Relaxed structures: Fd-3m Si(100) on Fd-3m MgIn2S4(100)

4 cells of Si(100) on 1 of MgIn2S4(100), with [011] along [011]; the film is strained by −0.9% and −0.9% in the plane and +0.8% along its normal. The learned potential PET-MAD placed the film on the substrate, for up to three pairs of terminations. DFT then relaxed up to 6 Å on each side of the interface, with the rest of the substrate held and the rest of the film rigid, and the same atoms of each slab alone.

The interface (H8In14Mg7S28Si68), relaxed in r2SCAN+rVV10:
125
Lattice="7.6116 0 0 0 7.6116 0 0 0 57.6" pbc="T T F"
S 5.643 0.516 6.887
S 2.024 3.241 7.335
In 3.841 1.773 7.659
Mg 6.57 0.063 9.025
In 1.961 3.844 9.776
S 3.935 5.583 9.777
S 7.596 5.63 10.032
S 7.507 2.088 10.139
S 3.897 1.944 10.194
In 5.653 3.881 10.391
Mg 3.842 7.392 11.433
S 1.859 3.844 12.521
In 0.074 1.936 12.723
In 0.106 5.737 12.716
S 1.84 0.024 12.803
S 5.882 7.595 12.798
S 5.902 3.853 12.867
Mg 3.806 3.806 14.074
S 0 1.8 15.347
S 0 5.811 15.347
In 1.903 0 15.419
In 5.709 0 15.419
S 3.806 1.8 15.492
S 3.806 5.811 15.492
Mg 0 3.806 16.765
S 2.006 0 18.038
S 5.606 0 18.038
In 3.806 1.903 18.11
In 3.806 5.709 18.11
S 2.006 3.806 18.183
S 5.606 3.806 18.183
Mg 0 0 19.456
S 3.833 2.026 20.742
S 7.569 2.079 20.701
In 1.929 3.831 20.815
In 5.662 3.894 20.811
S 3.792 5.67 20.766
S 0 5.605 20.878
Mg 3.964 0.065 22.262
In 7.463 1.807 23.17
S 1.747 0.04 23.424
S 1.768 3.693 23.406
S 5.794 3.777 23.502
In 7.606 5.656 23.517
S 5.904 7.543 23.765
Mg 3.738 3.935 25.077
S 3.727 1.534 25.82
In 1.4 0.499 25.93
S 0.936 5.554 26.021
Si 4.764 5.153 27.339
Si 7.241 1.384 27.636
Si 4.776 1.403 27.703
Si 7.188 5.254 27.707
Si 4.213 6.996 28.791
Si 0.253 3.308 28.867
Si 4.294 3.38 28.884
Si 0.142 7.129 29.008
Si 2.265 3.3 30.135
Si 2.227 7.091 30.14
Si 6.066 3.299 30.375
Si 5.923 7.095 30.405
Si 2.232 1.392 31.561
Si 2.219 5.194 31.572
Si 6.013 1.4 31.703
Si 6.025 5.19 31.71
Si 0.315 1.393 33.015
Si 4.121 1.393 33.015
Si 0.315 5.198 33.015
Si 4.121 5.198 33.015
Si 0.315 3.295 34.384
Si 4.121 3.295 34.384
Si 0.315 7.101 34.384
Si 4.121 7.101 34.384
Si 2.218 3.295 35.753
Si 6.024 3.295 35.753
Si 2.218 7.101 35.753
Si 6.024 7.101 35.753
Si 2.218 1.393 37.122
Si 6.024 1.393 37.122
Si 2.218 5.198 37.122
Si 6.024 5.198 37.122
Si 0.315 1.393 38.491
Si 4.121 1.393 38.491
Si 0.315 5.198 38.491
Si 4.121 5.198 38.491
Si 0.315 3.295 39.86
Si 4.121 3.295 39.86
Si 0.315 7.101 39.86
Si 4.121 7.101 39.86
Si 2.218 3.295 41.229
Si 6.024 3.295 41.229
Si 2.218 7.101 41.229
Si 6.024 7.101 41.229
Si 2.218 1.393 42.598
Si 6.024 1.393 42.598
Si 2.218 5.198 42.598
Si 6.024 5.198 42.598
Si 0.315 1.393 43.967
Si 4.121 1.393 43.967
Si 0.315 5.198 43.967
Si 4.121 5.198 43.967
Si 0.321 3.295 45.332
Si 4.127 3.295 45.332
Si 0.321 7.101 45.332
Si 4.127 7.101 45.332
Si 2.224 3.328 46.699
Si 6.03 3.328 46.699
Si 2.224 7.133 46.699
Si 6.03 7.133 46.699
Si 2.228 1.429 48.064
Si 6.033 1.429 48.064
Si 2.228 5.235 48.064
Si 6.033 5.235 48.064
Si 0.325 1.097 49.364
Si 4.13 1.097 49.364
Si 0.325 4.903 49.364
Si 4.13 4.903 49.364
H 0.328 3.433 49.576
H 4.134 3.433 49.576
H 0.328 7.239 49.576
H 4.134 7.239 49.576
H 0.324 1.642 50.744
H 4.13 1.642 50.744
H 0.324 5.448 50.744
H 4.13 5.448 50.744

The strained slab of Fd-3m Si(100) alone (H8Si68), relaxed in r2SCAN+rVV10:
76
Lattice="7.6116 0 0 0 7.6116 0 0 0 38.4" pbc="T T F"
Si 7.335 1.378 7.452
Si 4.719 5.184 7.453
Si 5.105 1.379 8.2
Si 6.949 5.184 8.2
Si 0.234 3.171 8.941
Si 4.208 3.391 8.941
Si 4.209 6.977 8.941
Si 0.234 7.197 8.941
Si 2.221 3.281 10.243
Si 2.221 7.087 10.243
Si 6.027 3.282 10.463
Si 6.027 7.087 10.463
Si 2.23 1.378 11.671
Si 2.212 5.184 11.671
Si 6.036 1.379 11.803
Si 6.018 5.185 11.803
Si 0.318 1.38 13.114
Si 4.124 1.38 13.114
Si 0.318 5.186 13.114
Si 4.124 5.186 13.114
Si 0.318 3.283 14.483
Si 4.124 3.283 14.483
Si 0.318 7.088 14.483
Si 4.124 7.088 14.483
Si 2.221 3.283 15.852
Si 6.027 3.283 15.852
Si 2.221 7.088 15.852
Si 6.027 7.088 15.852
Si 2.221 1.38 17.221
Si 6.027 1.38 17.221
Si 2.221 5.186 17.221
Si 6.027 5.186 17.221
Si 0.318 1.38 18.59
Si 4.124 1.38 18.59
Si 0.318 5.186 18.59
Si 4.124 5.186 18.59
Si 0.318 3.283 19.959
Si 4.124 3.283 19.959
Si 0.318 7.088 19.959
Si 4.124 7.088 19.959
Si 2.221 3.283 21.328
Si 6.027 3.283 21.328
Si 2.221 7.088 21.328
Si 6.027 7.088 21.328
Si 2.221 1.38 22.697
Si 6.027 1.38 22.697
Si 2.221 5.186 22.697
Si 6.027 5.186 22.697
Si 0.318 1.38 24.066
Si 4.124 1.38 24.066
Si 0.318 5.186 24.066
Si 4.124 5.186 24.066
Si 0.324 3.282 25.432
Si 4.13 3.282 25.432
Si 0.324 7.088 25.432
Si 4.13 7.088 25.432
Si 2.228 3.315 26.798
Si 6.034 3.315 26.798
Si 2.228 7.121 26.798
Si 6.034 7.121 26.798
Si 2.231 1.416 28.164
Si 6.037 1.416 28.164
Si 2.231 5.222 28.164
Si 6.037 5.222 28.164
Si 0.328 1.084 29.463
Si 4.134 1.084 29.463
Si 0.328 4.89 29.463
Si 4.134 4.89 29.463
H 0.332 3.421 29.675
H 4.138 3.421 29.675
H 0.332 7.226 29.675
H 4.138 7.226 29.675
H 0.327 1.63 30.843
H 4.133 1.63 30.843
H 0.327 5.435 30.843
H 4.133 5.435 30.843
